Relaxed structures: F-43m GaP(110) on Fd-3m Ge(110)

1 cell of GaP(110) on 1 of Ge(110), with [1-10] along [1-10]; the film is strained by +4.1% and +4.1% in the plane and −1.7% along its normal. The learned potential PET-MAD placed the film on the substrate, for up to three pairs of terminations. DFT then relaxed up to 6 Å on each side of the interface, with the rest of the substrate held and the rest of the film rigid, and the same atoms of each slab alone.

The strained slab of F-43m GaP(110) alone (10 Ga and 10 P atoms), relaxed in r2SCAN+rVV10:
20
Lattice="4.0008 0 0 0 5.658 0 0 0 30.72" pbc="T T F"
P 3.986 1.737 6.727
Ga 1.984 0.621 7.301
Ga 3.987 3.072 8.698
P 1.985 4.438 8.754
P 3.982 1.641 10.634
Ga 1.982 0.25 10.661
Ga 3.978 3.067 12.53
P 1.979 4.449 12.531
Ga 1.978 0.238 14.418
P 3.98 1.62 14.419
Ga 3.978 3.067 16.306
P 1.979 4.449 16.307
Ga 1.978 0.238 18.194
P 3.98 1.62 18.195
Ga 3.983 3.08 20.063
P 1.983 4.471 20.089
Ga 1.987 0.244 22.025
P 3.986 1.61 21.969
Ga 3.982 3.45 23.421
P 1.984 4.566 23.993
